Relaxed structures from a DFT study of these cases:
- N on O's site with added F near the interface of amorphous Al2O3 on amorphous InGaZnO4
- N on O's site near the interface of amorphous Al2O3 on amorphous InGaZnO4

They can include metastable forms and reference structures, such as a clean host or a free molecule. Learned potentials proposed many of the starting structures, and made any amorphous part.

A periodic cell (Al52FGa20In20NO157Zn20, charge +1, net moment 1 μB), relaxed in r2SCAN:
271
Lattice="11 0 0 0 11 0 0 0 25.6374" pbc="T T T"
O 7.558 9.478 0.231
O 0.258 9.91 0.247
Ga 8.283 3.752 0.321
In 2.562 3.942 0.509
Zn 6.927 0.249 0.672
Zn 3.532 0.533 0.676
O 5.692 7.188 0.664
In 9.396 9.079 1.049
Ga 5.681 5.302 1.076
O 8.967 5.32 1.109
In 3.567 7.512 1.078
O 1.378 7.715 1.14
O 5.835 3.224 1.184
In 10.946 6.134 1.17
O 3.827 5.384 1.331
O 9.073 2.649 1.605
Zn 10.975 2.885 1.633
O 3.334 9.82 1.619
O 0.409 0.964 1.744
O 3.083 2.189 1.658
Zn 1.457 9.641 1.831
O 0.933 4.451 2.183
O 5.829 0.277 2.368
O 9.64 7.54 2.534
O 8.794 10.593 2.463
Ga 5.796 2.111 2.578
O 6.396 5.547 2.863
Zn 8.455 5.809 2.96
Ga 10.367 0.294 3.082
O 4.31 7.697 3.082
Ga 2.848 2.006 3.45
Zn 8.859 2.868 3.502
O 0.4 9.723 3.494
In 4.272 9.874 3.505
O 1.043 6.692 3.694
O 7.162 2.096 3.827
O 4.599 2.675 3.909
Zn 4.995 4.685 3.964
Ga 1.325 4.857 3.975
Ga 10.741 7.972 3.959
In 7.376 10.908 4.106
O 2.927 0.366 4.234
O 9.414 4.53 4.244
Zn 2.869 7.097 4.215
In 6.051 7.31 4.269
O 1.65 3.001 4.383
O 10.118 1.457 4.487
O 6.029 9.373 4.48
O 3.215 5.18 4.569
O 7.955 6.86 4.967
Zn 1.585 10.161 5.031
O 2.93 8.798 5.1
Ga 5.75 2.424 5.495
O 6.206 4.232 5.524
O 8.76 10.049 5.469
Zn 0.143 2.942 5.664
O 10.683 8.124 5.763
O 6.601 0.883 5.924
O 0.87 4.909 5.917
In 8.36 4.971 5.952
O 5.087 6.804 6.11
In 2.809 4.038 6.364
In 9.789 0.527 6.461
In 8.69 8.205 6.543
O 4.186 2.375 6.623
O 0.848 10.745 6.735
Zn 0.333 6.55 6.753
In 3.851 8.248 6.887
Zn 2.777 0.913 7.012
O 9.757 2.622 7.031
O 1.544 2.521 7.18
O 4.169 10.366 7.218
Zn 5.755 5.375 7.279
O 9.441 6.297 7.376
In 6.41 10.736 7.59
O 1.754 7.678 7.659
O 7.478 4.434 7.774
O 7.081 8.732 7.765
Ga 0.859 9.306 7.921
O 4.049 4.542 8.047
O 8.456 0.401 8.111
In 8.113 2.551 8.492
O 6.106 1.862 8.639
Ga 4.418 2.621 8.592
O 10.167 9.096 8.663
In 0.28 3.057 8.786
Zn 8.569 5.532 9.02
O 4.203 8.286 8.971
O 3.356 1.096 9.058
Ga 3.914 10.196 9.111
O 5.99 6.04 9.327
O 2.002 9.776 9.369
O 0.005 1.145 9.571
O 9.468 3.83 9.64
In 6.301 8.086 9.621
Zn 2.329 7.692 9.704
O 5.748 10.286 9.69
Ga 4.427 5.219 9.812
In 9.424 10.922 9.939
O 1.647 4.02 10.006
Zn 1.727 0.555 10.128
O 8.408 7.099 10.216
Ga 10.045 7.984 10.183
O 4.414 3.431 10.376
O 0.555 7.014 10.438
Zn 6.224 1.105 10.457
O 8.131 1.501 10.528
O 3.415 6.411 10.751
Ga 2.798 3.16 11.314
O 9.824 9.444 11.35
In 0.896 5.335 11.616
O 2.138 1.501 11.709
In 9.209 2.843 11.673
O 3.361 9.177 11.839
O 5.917 8.332 11.928
Zn 7.899 6.387 12.013
O 5.353 0.913 12.07
Ga 4.285 7.363 12.081
O -0.001 3.543 12.304
Zn 4.991 10.119 12.325
O 8.38 4.61 12.393
O 2.568 4.502 12.524
O 5.917 5.917 12.585
O 10.002 1.093 12.838
Ga 0.869 1.302 13.028
O 8.394 7.874 13.242
Ga 9.843 9.116 13.188
Ga 2.261 9.066 13.324
F 4.211 2.807 13.38
N 5.834 4.917 13.513
O 0.53 8.279 13.456
Ga 5.73 1.817 13.573
O 3.301 7.217 13.58
O 0.201 5.645 13.659
O 7.437 2.406 13.76
Zn 3.844 4.789 13.834
Ga 6.729 8.397 13.789
O 1.518 10.758 13.832
Al 7.778 4.184 13.987
Al 0.017 3.956 14.112
O 6.239 10.141 14.066
O 0.972 2.487 14.384
Al 0.517 6.981 14.687
O 9.506 10.034 14.72
In 9.207 1.197 14.826
O 9.383 3.589 14.858
O 7.617 5.64 15.051
O 3.072 9.223 15.079
O 5.742 7.579 15.208
O 5.254 1.395 15.348
Al 3.566 7.504 15.4
O 4.06 5.741 15.605
Al 1.93 10.491 15.579
Al 5.848 5.723 15.651
O 1.886 6.755 15.72
Al 6.156 10.902 15.666
O 3.041 3.458 15.841
O 10.203 7.326 15.776
Al 1.384 2.519 16.121
O 0.613 4.272 16.074
O 7.767 0.39 16.214
Al 2.373 5.08 16.204
Al 8.653 6.564 16.167
Al 9.823 9.063 16.23
O 2.286 1.019 16.305
Al 4.569 2.733 16.369
O 5.844 4.03 16.441
O 8.134 8.307 16.393
O 0.518 9.72 16.372
O 10.545 1.867 16.566
Al 9.796 3.556 16.721
O 5.502 9.73 16.788
Al 6.464 8.193 16.933
O 8.939 5.138 17.212
O 8.065 2.825 17.308
O 6.633 6.337 17.326
O 3.884 7.705 17.329
Al 7.239 4.363 17.542
Al 7.851 1.168 17.806
O 2.76 10.216 17.757
O 4.317 2.006 17.937
O 2.451 5.237 17.945
Al 4.194 9.33 17.896
O 1.546 2.599 18.076
Al 1.03 9.621 18.066
Al 2.653 1.084 18.158
Al 2.697 6.904 18.405
O 10.125 9.116 18.436
O 10.316 3.521 18.539
Al 10.86 1.78 18.621
O 1.336 7.983 18.589
O 6.444 0.508 18.651
Al 1.107 4.301 18.725
O 6.649 8.457 18.718
O 0.841 0.21 18.841
O 9.283 0.812 18.766
O 0.082 5.763 18.923
Al 7.147 6.755 19.149
Al 9.413 5.057 19.203
O 7.394 4.76 19.287
O 8.894 6.855 19.288
Al 10.654 7.457 19.256
Al 5.116 1.527 19.487
Al 9.456 10.291 19.631
O 4.527 9.354 19.678
Al 6.352 9.95 19.813
O 3.35 0.924 19.891
O 3.429 6.749 19.996
O 0.422 1.92 20.446
O 1.84 4.243 20.4
O 5.914 6.386 20.381
O 5.986 2.806 20.471
O 7.977 10.124 20.497
Al 0.935 0.206 20.721
Al 6.128 4.623 20.803
Al 4.82 7.767 20.784
O 5.566 0.359 20.898
O 9.709 4.74 20.936
O 2.053 9.786 20.863
O 0.064 7.512 20.991
Al 3.74 10.502 20.959
Al 2.917 5.476 21.104
O 10.42 10.348 21.068
Al 1.252 2.985 21.511
O 6.176 8.778 21.491
O 4.348 4.566 21.658
Al 6.589 1.663 21.836
Al 0.005 5.808 21.794
Al 1.635 8.189 21.777
O 3.577 8.246 22.035
Al 7.577 9.613 22.145
O 1.767 6.293 22.167
O 8.256 2.343 22.267
O 7.168 4.849 22.313
Al 8.862 4.197 22.404
O 0.959 0.484 22.537
O 2.653 2.462 22.534
O 0.352 3.962 22.639
O 3.847 10.946 22.768
Al 4.118 3.36 22.935
Al 10.579 10.241 22.871
O 6.98 0.102 23.019
O 9.043 9.08 23.003
O 5.589 2.39 23.142
O 9.758 5.946 23.093
Al 2.436 0.848 23.316
O 0.747 8.869 23.281
O 5.007 6.445 23.617
Al 6.561 5.76 23.716
Al 4.127 7.917 23.652
Al 5.334 10.836 23.747
Al 9.258 7.464 23.773
Al 8.687 1.722 23.887
O 9.977 0.528 24.201
O 9.288 3.545 24.234
O 7.561 7.167 24.203
Al 0.076 3.935 24.344
O 5.339 9.132 24.265
O 4.045 3.475 24.703
O 2.811 8.056 24.782
O 2.126 0.518 24.976
Al 5.697 2.643 25.034
Al 1.026 8.395 25.015
O 6.679 4.611 25.109
O 5.181 0.808 25.244
O 7.482 1.949 25.193
O 0.986 5.145 25.219
O 10.255 7.657 25.234
Al 6.54 8.225 25.207
O 0.575 2.572 25.346
Al 0.421 0.74 25.506

A periodic cell (Al52FGa20In20NO157Zn20, charge +1, net moment 1 μB), relaxed in r2SCAN:
271
Lattice="11 0 0 0 11 0 0 0 25.6374" pbc="T T T"
O 7.584 9.493 0.226
O 0.283 9.928 0.245
Ga 8.296 3.766 0.32
In 2.573 3.957 0.502
O 5.702 7.186 0.637
Zn 6.967 0.267 0.703
Zn 3.564 0.546 0.694
Ga 5.692 5.306 1.083
O 8.968 5.341 1.096
In 3.581 7.523 1.077
O 1.398 7.73 1.134
In 9.419 9.1 1.06
O 5.867 3.243 1.182
In 10.952 6.155 1.18
O 3.838 5.395 1.32
O 3.091 2.211 1.644
O 9.082 2.672 1.61
Zn 10.983 2.902 1.644
O 3.345 9.816 1.597
O 0.408 0.981 1.75
Zn 1.468 9.652 1.85
O 0.93 4.476 2.178
O 5.817 0.29 2.354
O 9.632 7.553 2.538
O 8.786 10.619 2.458
Ga 5.791 2.124 2.576
O 6.388 5.566 2.87
Zn 8.44 5.823 2.954
Ga 10.36 0.316 3.091
O 4.3 7.705 3.087
Ga 2.832 2.026 3.438
Zn 8.838 2.889 3.508
O 0.383 9.734 3.495
In 4.269 9.884 3.495
O 1.028 6.719 3.691
O 7.155 2.091 3.821
O 4.583 2.688 3.888
Zn 4.974 4.702 3.973
Ga 1.323 4.878 3.969
Ga 10.718 7.987 3.978
In 7.368 10.925 4.128
O 2.892 0.36 4.159
Zn 2.852 7.123 4.236
O 9.342 4.558 4.261
In 6.025 7.326 4.3
O 1.624 3.011 4.363
O 10.093 1.475 4.495
O 6.017 9.392 4.477
O 3.189 5.2 4.559
O 7.925 6.906 5.001
Zn 1.584 10.188 5.033
O 2.933 8.825 5.116
Ga 5.689 2.423 5.502
O 6.152 4.229 5.53
O 8.752 10.066 5.485
Zn 0.092 2.965 5.646
O 10.648 8.128 5.78
O 6.569 0.897 5.933
O 0.823 4.911 5.887
In 8.249 4.997 5.957
O 5.065 6.82 6.138
In 2.762 4.041 6.363
In 9.754 0.552 6.488
O 4.104 2.32 6.57
In 8.658 8.24 6.593
Zn 0.262 6.527 6.74
O 0.809 10.744 6.73
In 3.841 8.266 6.916
O 9.691 2.64 7.032
Zn 2.698 0.93 7.064
O 1.455 2.526 7.163
O 4.127 10.38 7.275
Zn 5.614 5.372 7.381
O 9.379 6.302 7.396
O 1.718 7.668 7.616
In 6.319 10.805 7.638
O 7.4 4.441 7.788
O 7.032 8.81 7.809
Ga 0.785 9.28 7.89
O 3.956 4.503 8.016
O 8.388 0.423 8.132
In 8.042 2.562 8.49
Ga 4.344 2.713 8.539
O 6.025 1.89 8.607
O 10.081 9.045 8.615
In 0.188 3.047 8.772
Zn 8.495 5.526 9.027
O 4.172 8.303 9.022
O 3.283 1.157 9.083
Ga 3.83 10.207 9.161
O 5.924 6.061 9.306
O 1.929 9.76 9.337
O 10.902 1.121 9.525
Zn 2.253 7.57 9.573
In 6.282 8.101 9.626
O 9.379 3.811 9.662
O 5.633 10.368 9.817
O 1.613 3.904 9.995
In 9.315 10.926 9.964
Zn 1.61 0.529 10.08
Ga 9.962 7.918 10.144
O 8.309 7.051 10.268
O 4.467 3.399 10.389
Ga 4.702 5.252 10.4
O 0.463 6.934 10.367
Zn 6.061 1.3 10.475
O 8.014 1.496 10.584
O 3.209 6.389 10.763
Ga 2.802 3.034 11.193
O 9.821 9.415 11.292
In 1.075 5.319 11.563
O 2.105 1.415 11.683
In 9.113 2.857 11.707
O 3.368 9.277 11.805
O 5.919 8.444 11.919
Zn 7.586 6.239 12.044
Ga 4.222 7.483 11.961
O 5.149 1.105 12.112
O 5.409 5.891 12.093
Zn 5.056 10.238 12.085
O 10.867 3.678 12.271
O 2.667 4.264 12.533
O 7.958 4.433 12.499
O 10.05 1.083 12.801
Ga 0.89 1.262 13.038
O 8.391 7.828 13.145
Ga 9.866 9.027 13.103
Ga 2.325 9.165 13.323
O 0.614 8.318 13.397
F 5.289 3.52 13.542
Zn 4.056 5.116 13.466
O 3.325 7.285 13.539
Ga 5.872 1.773 13.597
O 0.459 5.639 13.638
Ga 6.785 8.506 13.682
O 7.624 2.196 13.863
O 1.589 10.799 13.932
Al 0.04 3.988 14.046
O 6.409 10.251 13.994
Al 7.778 4.016 14.22
O 0.94 2.498 14.355
Al 0.714 7.011 14.608
O 9.544 9.979 14.632
In 9.287 1.113 14.811
O 7.651 5.816 14.797
O 9.442 3.69 14.883
O 3.152 9.232 15.09
O 5.156 1.219 15.228
O 5.823 7.716 15.173
Al 3.693 7.516 15.349
O 4.29 5.703 15.391
Al 6.031 5.945 15.628
O 10.34 7.339 15.635
Al 6.237 10.875 15.63
O 2.044 6.731 15.695
Al 2.047 10.489 15.671
O 3.01 3.435 15.765
N 6.49 4.054 15.878
Al 8.798 6.556 15.965
Al 1.366 2.532 16.098
O 0.648 4.281 16.121
Al 2.467 5.048 16.134
Al 9.911 9.046 16.108
O 7.818 0.381 16.242
O 2.474 1.1 16.258
Al 4.159 2.238 16.288
O 8.268 8.26 16.388
O 0.542 9.771 16.389
O 10.598 1.86 16.539
O 5.607 3.441 16.701
Al 9.876 3.587 16.713
O 5.58 9.745 16.797
Al 6.599 8.251 16.958
O 8.992 5.199 17.111
O 6.619 6.364 17.32
O 3.963 7.69 17.287
O 8.178 2.84 17.353
Al 7.361 4.399 17.532
O 2.762 10.201 17.675
Al 7.903 1.181 17.825
O 2.552 5.219 17.886
Al 4.227 9.33 17.854
O 4.248 1.776 17.979
O 1.57 2.578 18.072
Al 1.023 9.598 18.097
Al 2.607 1.028 18.294
Al 2.771 6.888 18.363
O 10.361 3.543 18.532
O 1.401 7.956 18.548
O 10.218 9.116 18.539
O 6.504 0.526 18.679
Al 10.886 1.8 18.658
Al 1.175 4.314 18.672
O 6.772 8.482 18.726
O 0.911 0.226 18.837
O 9.344 0.806 18.773
O 0.147 5.764 18.904
Al 9.486 5.065 19.238
Al 7.223 6.764 19.153
O 7.475 4.778 19.267
O 8.964 6.844 19.319
Al 10.717 7.45 19.274
Al 5.127 1.486 19.515
O 4.568 9.35 19.633
Al 9.494 10.298 19.674
Al 6.397 9.961 19.82
O 3.292 0.879 20.015
O 3.478 6.75 19.974
O 5.96 6.381 20.345
O 1.892 4.249 20.365
O 0.458 1.928 20.457
O 6.006 2.799 20.455
O 8.011 10.168 20.529
Al 1.006 0.217 20.746
Al 6.153 4.618 20.792
Al 4.87 7.759 20.764
O 2.05 9.737 20.839
O 5.575 0.34 20.905
O 9.771 4.722 20.958
O 0.111 7.485 21.005
Al 3.752 10.416 21.016
Al 2.963 5.48 21.083
O 10.468 10.385 21.091
Al 1.306 3.007 21.501
O 6.225 8.774 21.459
O 4.389 4.566 21.635
Al 6.612 1.658 21.839
Al 0.065 5.796 21.833
Al 1.656 8.184 21.785
O 3.641 8.32 22.004
O 1.844 6.308 22.168
Al 7.603 9.62 22.161
O 8.275 2.348 22.26
O 7.193 4.863 22.295
Al 8.875 4.204 22.408
O 1.024 0.478 22.549
O 2.694 2.478 22.531
O 0.447 4.003 22.647
O 3.875 10.942 22.8
Al 4.154 3.378 22.933
Al 10.619 10.256 22.886
O 6.998 0.109 23.022
O 9.075 9.089 23.005
O 5.618 2.402 23.136
O 9.791 5.954 23.102
Al 2.484 0.876 23.337
O 0.773 8.869 23.284
O 5.03 6.464 23.541
Al 4.158 7.939 23.636
Al 6.578 5.774 23.703
Al 9.285 7.474 23.78
Al 5.364 10.849 23.773
Al 8.719 1.738 23.885
O 10.013 0.547 24.192
O 9.32 3.558 24.209
O 7.582 7.178 24.193
Al 0.105 3.957 24.344
O 5.377 9.138 24.259
O 4.073 3.496 24.697
O 2.838 8.059 24.763
O 2.155 0.55 24.991
Al 5.726 2.664 25.033
Al 1.053 8.406 25.022
O 6.691 4.617 25.087
O 7.514 1.967 25.187
O 1.001 5.172 25.221
O 10.274 7.676 25.241
Al 6.572 8.235 25.212
O 5.211 0.831 25.253
O 0.59 2.594 25.35
Al 0.45 0.76 25.519

A periodic cell (Al52FGa20In20NO157Zn20, charge +1, net moment 1 μB), relaxed in r2SCAN:
271
Lattice="11 0 0 0 11 0 0 0 25.6374" pbc="T T T"
O 7.575 9.487 0.216
O 0.28 9.921 0.233
Ga 8.297 3.768 0.315
In 2.572 3.953 0.491
O 5.694 7.19 0.645
Zn 6.971 0.264 0.697
Zn 3.566 0.539 0.688
In 9.411 9.094 1.044
Ga 5.689 5.306 1.073
O 8.965 5.344 1.095
In 3.574 7.517 1.081
O 1.39 7.724 1.136
O 5.856 3.24 1.174
In 10.948 6.149 1.168
O 3.835 5.389 1.319
O 3.093 2.205 1.641
O 9.089 2.674 1.602
Zn 10.99 2.904 1.635
O 3.334 9.819 1.607
O 0.411 0.98 1.734
Zn 1.457 9.647 1.841
O 0.933 4.483 2.168
O 5.811 0.289 2.352
O 8.768 10.629 2.424
O 9.627 7.56 2.533
Ga 5.774 2.123 2.565
O 6.386 5.57 2.859
Zn 8.437 5.833 2.949
Ga 10.344 0.317 3.058
O 4.284 7.705 3.091
Ga 2.831 2.03 3.433
Zn 8.83 2.899 3.494
O 0.372 9.742 3.485
In 4.248 9.886 3.504
O 1.019 6.722 3.706
O 7.143 2.102 3.81
O 4.58 2.696 3.885
Zn 4.971 4.706 3.953
Ga 1.322 4.882 3.964
Ga 10.709 7.997 3.974
In 7.348 10.925 4.102
O 2.893 0.377 4.188
O 1.613 3.017 4.34
O 9.349 4.564 4.252
Zn 2.843 7.128 4.25
In 6.017 7.33 4.288
O 10.085 1.481 4.457
O 5.999 9.397 4.481
O 3.19 5.202 4.554
O 7.918 6.909 4.982
Zn 1.564 10.201 5.027
O 2.915 8.836 5.119
O 8.745 10.048 5.426
Ga 5.718 2.44 5.485
O 6.162 4.251 5.512
Zn 0.104 2.962 5.624
O 10.643 8.141 5.779
O 6.603 0.915 5.933
O 0.84 4.91 5.9
In 8.253 5.003 5.945
O 5.052 6.832 6.127
In 9.732 0.549 6.419
In 2.791 4.057 6.365
O 4.148 2.347 6.571
In 8.641 8.244 6.571
Zn 0.262 6.534 6.725
O 0.775 10.756 6.716
In 3.843 8.285 6.915
Zn 2.753 0.94 7.024
O 9.717 2.626 7
O 1.494 2.51 7.126
O 4.131 10.399 7.257
Zn 5.626 5.391 7.365
O 9.374 6.315 7.372
O 1.714 7.679 7.611
In 6.328 10.825 7.638
O 7.404 4.437 7.779
O 7.03 8.825 7.799
Ga 0.782 9.29 7.864
O 3.978 4.516 8.027
O 8.422 0.418 8.092
In 8.066 2.555 8.464
O 6.051 1.888 8.633
Ga 4.38 2.721 8.553
O 10.091 9.06 8.626
In 0.252 3.067 8.718
Zn 8.498 5.537 9.004
O 4.154 8.339 9.024
O 3.289 1.177 9.068
Ga 3.83 10.245 9.151
O 5.924 6.11 9.272
O 1.916 9.805 9.307
O 9.447 3.834 9.568
Zn 2.245 7.604 9.57
In 6.272 8.15 9.636
O 10.874 1.244 9.706
O 5.645 10.388 9.786
In 9.345 10.892 9.914
O 1.639 3.934 9.985
Zn 1.61 0.558 10.082
Ga 9.968 7.913 10.146
O 8.311 7.061 10.235
Ga 4.7 5.274 10.347
O 4.485 3.42 10.39
O 0.483 6.956 10.391
Zn 6.112 1.261 10.52
O 8.058 1.482 10.538
O 3.213 6.406 10.744
Ga 2.81 3.055 11.19
O 9.817 9.403 11.292
In 9.357 2.791 11.508
In 1.119 5.358 11.602
O 2.168 1.415 11.685
O 3.279 9.286 11.822
Ga 4.196 7.517 11.933
O 5.835 8.504 11.934
O 5.445 5.905 12.039
Zn 7.55 6.219 11.976
O 5.135 1.147 12.148
Zn 4.915 10.279 12.248
O 0.002 3.658 12.27
O 8.143 4.404 12.27
O 2.72 4.289 12.533
O 10.1 1.101 12.79
Ga 0.941 1.251 13.034
O 8.252 7.854 13.079
Ga 9.782 8.975 13.093
Ga 2.226 9.078 13.337
Zn 4.12 5.166 13.423
O 3.313 7.27 13.515
O 0.502 8.254 13.493
Ga 5.819 1.809 13.656
O 0.441 5.63 13.685
Ga 6.663 8.482 13.733
O 7.609 2.111 13.796
F 5.357 3.596 13.767
Al 7.991 3.836 13.9
O 1.538 10.743 13.905
Al 0.132 3.949 14.062
O 6.205 10.236 14.06
O 1.069 2.48 14.348
O 9.515 9.961 14.599
Al 0.557 6.967 14.747
In 9.305 1.086 14.787
O 9.508 3.544 14.802
N 7.172 5.189 14.851
O 8.217 6.039 14.88
O 3.094 9.202 15.087
O 5.793 7.619 15.238
Al 3.621 7.504 15.34
O 5.294 1.453 15.408
O 4.113 5.691 15.379
Al 1.983 10.463 15.645
O 1.971 6.75 15.734
Al 6.184 10.937 15.688
O 3.075 3.412 15.867
Al 5.759 5.737 15.943
O 10.303 7.346 15.912
Al 1.446 2.489 16.104
O 0.659 4.242 16.073
Al 2.427 5.039 16.116
Al 9.883 9.101 16.12
O 7.832 0.304 16.215
O 2.342 0.997 16.33
O 0.509 9.777 16.412
O 10.601 1.822 16.522
Al 4.572 2.749 16.463
Al 8.751 6.683 16.502
O 8.249 8.447 16.506
Al 9.871 3.51 16.671
O 5.719 4.11 16.836
O 5.52 9.767 16.802
Al 6.556 8.296 16.92
O 8.097 2.728 17.244
O 8.942 5.032 17.168
O 6.822 6.435 17.279
O 3.998 7.633 17.299
Al 7.307 4.22 17.617
O 2.777 10.149 17.73
Al 7.914 1.085 17.798
O 2.537 5.198 17.878
Al 4.225 9.283 17.892
O 4.323 1.926 17.977
O 1.579 2.574 18.078
Al 1.041 9.596 18.111
Al 2.668 1.037 18.187
Al 2.769 6.856 18.359
O 10.344 3.482 18.511
O 1.416 7.935 18.542
Al 10.911 1.76 18.635
O 10.256 9.11 18.594
O 6.496 0.489 18.666
Al 1.187 4.276 18.679
O 6.686 8.465 18.727
O 9.346 0.776 18.769
O 0.922 0.217 18.854
O 0.147 5.723 18.888
O 8.967 6.832 19.049
Al 7.203 6.764 19.134
Al 9.483 5.012 19.17
Al 10.749 7.431 19.227
O 7.466 4.751 19.301
Al 5.14 1.489 19.512
O 4.555 9.331 19.674
Al 9.502 10.28 19.688
Al 6.385 9.945 19.829
O 3.361 0.875 19.933
O 3.485 6.725 19.968
O 5.97 6.377 20.349
O 1.892 4.234 20.374
O 0.451 1.922 20.457
O 6.021 2.792 20.462
O 8.01 10.112 20.518
Al 0.982 0.212 20.742
Al 6.16 4.61 20.8
Al 4.862 7.75 20.776
O 5.601 0.339 20.909
O 9.73 4.771 20.919
O 2.05 9.75 20.85
O 0.082 7.479 20.974
Al 3.749 10.441 20.985
Al 2.957 5.47 21.084
O 10.448 10.394 21.118
Al 1.294 2.994 21.502
O 6.215 8.759 21.491
O 4.391 4.564 21.639
Al 6.622 1.656 21.84
Al 0.04 5.8 21.799
Al 1.646 8.179 21.776
O 3.612 8.269 22.013
O 1.811 6.293 22.147
Al 7.602 9.61 22.166
O 8.286 2.349 22.259
O 7.196 4.856 22.304
Al 8.888 4.207 22.395
O 2.687 2.478 22.532
O 1.02 0.479 22.553
O 0.383 3.98 22.621
O 3.876 10.942 22.778
Al 4.155 3.37 22.93
Al 10.615 10.255 22.899
O 7.008 0.105 23.026
O 9.072 9.083 23.016
O 5.619 2.395 23.134
O 9.784 5.951 23.089
Al 2.484 0.868 23.331
O 0.765 8.856 23.278
O 5.028 6.453 23.566
Al 4.149 7.924 23.641
Al 6.579 5.767 23.707
Al 9.28 7.465 23.78
Al 5.363 10.842 23.759
Al 8.718 1.738 23.887
O 10.011 0.547 24.2
O 9.314 3.558 24.22
O 7.579 7.171 24.197
Al 0.099 3.953 24.333
O 5.363 9.134 24.257
O 4.072 3.489 24.693
O 2.831 8.052 24.77
O 2.159 0.539 24.986
Al 5.723 2.653 25.03
Al 1.049 8.397 25.017
O 6.692 4.617 25.093
O 5.208 0.821 25.244
O 7.51 1.962 25.188
O 1 5.169 25.204
O 10.272 7.665 25.238
Al 6.559 8.23 25.206
O 0.602 2.594 25.338
Al 0.453 0.758 25.508
